Relaxed structures: Fm-3m NaI(100) on Fm-3m BaSe(100)

5 cells of NaI(100) on 5 of BaSe(100), with [03-1] along [01-3]; the film is strained by +3.6% and +3.6% in the plane and −1.3% along its normal. The learned potential PET-MAD placed the film on the substrate, for up to three pairs of terminations. DFT then relaxed up to 6 Å on each side of the interface, with the rest of the substrate held and the rest of the film rigid, and the same atoms of each slab alone.

The interface (30 Ba, 30 I, 30 Na and 30 Se atoms), relaxed in r2SCAN+rVV10:
120
Lattice="4.6734 9.3468 0 -9.3468 4.6734 0 0 0 50.4" pbc="T T F"
Se 0.002 0.005 7.116
Ba -2.334 2.34 7.138
Se -4.672 4.679 7.116
Se 0.002 4.679 7.116
Ba -7.008 7.014 7.138
Ba -2.334 7.014 7.138
Ba 2.339 7.014 7.138
Se -4.672 9.352 7.116
Se 0.002 9.352 7.116
Ba -2.334 11.687 7.138
Ba 0.003 0.005 10.368
Se -2.335 2.343 10.373
Ba -4.67 4.679 10.368
Ba 0.003 4.679 10.368
Se -7.008 7.017 10.373
Se -2.335 7.017 10.373
Se 2.338 7.017 10.373
Ba -4.67 9.352 10.368
Ba 0.003 9.352 10.368
Se -2.335 11.69 10.373
Se 0 0 13.688
Ba -2.337 2.337 13.688
Se -4.673 4.673 13.688
Se 0 4.673 13.688
Ba -7.01 7.01 13.688
Ba -2.337 7.01 13.688
Ba 2.337 7.01 13.688
Se -4.673 9.347 13.688
Se 0 9.347 13.688
Ba -2.337 11.684 13.688
Ba 0 0 16.993
Se -2.337 2.337 16.993
Ba -4.673 4.673 16.993
Ba 0 4.673 16.993
Se -7.01 7.01 16.993
Se -2.337 7.01 16.993
Se 2.337 7.01 16.993
Ba -4.673 9.347 16.993
Ba 0 9.347 16.993
Se -2.337 11.684 16.993
Ba -2.339 2.333 20.297
Se -4.677 4.668 20.289
Se -0.001 4.671 20.288
Ba -7.015 7.006 20.297
Ba -2.341 7.008 20.297
Ba 2.334 7.009 20.298
Se -4.679 9.344 20.29
Se -0.004 9.346 20.289
Se 4.67 9.344 20.304
Ba -2.342 11.682 20.298
Se -2.336 2.321 23.609
Ba -4.668 4.674 23.557
Ba -0.012 4.681 23.556
Se -7.027 6.997 23.61
Se -2.344 7.005 23.603
Se 2.34 7.013 23.611
Ba -4.675 9.329 23.559
Ba -0.02 9.337 23.558
Ba 4.667 9.342 23.579
Se -2.353 11.688 23.612
Na -2.367 2.295 26.536
Na -7.055 7.018 26.537
Na 2.362 6.981 26.537
Na -2.329 11.712 26.539
Na -2.345 7.002 26.682
I -4.581 4.635 27.007
I 0.02 4.767 27.004
I -4.72 9.233 27.011
I -0.113 9.374 27.011
I 4.666 9.341 27.145
I -2.328 7.017 30.43
Na -9.33 4.686 30.646
I 0.531 3.226 30.699
Na -2.859 3.77 30.721
I -6.12 4.161 30.7
Na 0.919 6.493 30.724
Na -5.571 7.57 30.717
I 1.471 9.871 30.696
Na -1.788 10.267 30.722
I -5.18 10.82 30.698
Na 0.477 3.278 33.836
I -2.795 3.746 33.836
Na -6.066 4.213 33.836
I -9.338 4.68 33.836
I 0.944 6.55 33.836
Na -2.327 7.017 33.836
I -5.599 7.484 33.836
Na 1.411 9.821 33.836
I -1.86 10.289 33.836
Na -5.131 10.756 33.836
I 0.477 3.278 36.985
Na -2.795 3.746 36.985
I -6.066 4.213 36.985
Na -9.338 4.68 36.985
Na 0.944 6.55 36.985
I -2.327 7.017 36.985
Na -5.599 7.484 36.985
I 1.411 9.821 36.985
Na -1.86 10.289 36.985
I -5.131 10.756 36.985
I -2.791 3.746 40.104
I -9.334 4.68 40.104
I 0.948 6.55 40.104
I -5.595 7.484 40.104
I -1.857 10.289 40.104
Na 0.495 3.287 40.162
Na -6.048 4.221 40.162
Na -2.309 7.025 40.162
Na 1.43 9.829 40.162
Na -5.113 10.764 40.162
Na -2.783 3.748 43.172
Na -9.326 4.683 43.172
Na 0.955 6.552 43.172
Na -5.588 7.487 43.172
Na -1.849 10.291 43.172
I 0.487 3.277 43.327
I -6.056 4.212 43.327
I -2.317 7.016 43.327
I 1.421 9.82 43.327
I -5.121 10.754 43.327

The strained slab of Fm-3m NaI(100) alone (30 I and 30 Na atoms), relaxed in r2SCAN+rVV10:
60
Lattice="4.6734 9.3468 0 -9.3468 4.6734 0 0 0 30.24" pbc="T T F"
I -2.794 3.743 7.203
I -9.337 4.678 7.203
I 0.944 6.547 7.203
I -5.598 7.481 7.203
I -1.86 10.286 7.203
Na 0.477 3.276 7.358
Na -6.066 4.211 7.358
Na -2.327 7.015 7.358
Na 1.412 9.819 7.358
Na -5.131 10.754 7.358
I 0.472 3.278 10.428
Na -2.798 3.744 10.37
I -6.071 4.212 10.428
Na -9.341 4.679 10.37
Na 0.94 6.548 10.37
I -2.332 7.016 10.428
Na -5.602 7.483 10.37
I 1.407 9.82 10.428
Na -1.864 10.287 10.37
I -5.136 10.755 10.428
I 0.001 0.006 13.546
Na 0.468 3.277 13.546
I -2.804 3.744 13.546
Na -6.075 4.212 13.546
I 0.935 6.548 13.546
Na -2.336 7.016 13.546
I -5.608 7.483 13.546
Na 1.402 9.82 13.546
I -1.869 10.287 13.546
Na -5.14 10.755 13.546
Na 0.001 0.006 16.694
I 0.468 3.277 16.694
Na -2.804 3.744 16.694
I -6.075 4.212 16.694
Na 0.935 6.548 16.694
I -2.336 7.016 16.694
Na -5.608 7.483 16.694
I 1.402 9.82 16.694
Na -1.869 10.287 16.694
I -5.14 10.755 16.694
I -2.8 3.744 19.813
I -9.343 4.679 19.813
I 0.939 6.548 19.813
I -5.604 7.483 19.813
I -1.865 10.287 19.813
Na 0.486 3.285 19.871
Na -6.056 4.22 19.871
Na -2.318 7.024 19.871
Na 1.421 9.828 19.871
Na -5.122 10.762 19.871
Na -2.792 3.747 22.882
Na -9.335 4.681 22.882
Na 0.946 6.551 22.882
Na -5.596 7.485 22.882
Na -1.858 10.289 22.882
I 0.478 3.276 23.037
I -6.065 4.21 23.037
I -2.326 7.014 23.037
I 1.413 9.818 23.037
I -5.13 10.753 23.037
